Relaxed surfaces of BaCuSeCl (P4/nmm)

Miller indices refer to the conventional cell with roughly a = 4.5 Å, c = 9.4 Å. A slab's termination, or an adsorbate's site, needn't be the most stable one. Unless it was free, the lattice is the bulk crystal's, which may come from another functional.

A (101) slab (6 Ba, 6 Cl, 6 Cu and 6 Se atoms), relaxed in r2SCAN with the first 8 atoms held:
24
Lattice="4.5901 0 0 0 10.4422 0 0 0 27.1434" pbc="T T F"
Se 3.443 10.065 12.023
Cu 1.148 0.681 12.541
Cl 3.443 5.902 12.541
Ba 1.148 7.704 13.423
Ba 3.443 3.092 13.721
Cl 1.148 4.894 14.602
Cu 3.443 10.115 14.602
Se 1.148 0.731 15.121
Cl 3.615 7.499 7.505
Se 3.673 1.368 8.222
Ba 1.354 9.356 8.473
Ba 3.547 5.005 9.623
Cu 2.013 1.952 9.66
Cl 1.236 6.926 10.218
Cu 4.322 1.29 10.541
Se 1.11 3.155 11.362
Se 3.48 7.641 15.782
Cu 0.268 9.506 16.603
Cl 3.354 3.87 16.925
Ba 1.043 5.791 17.52
Cu 2.577 8.844 17.484
Ba 3.236 1.44 18.671
Se 0.917 9.428 18.922
Cl 0.975 3.297 19.639
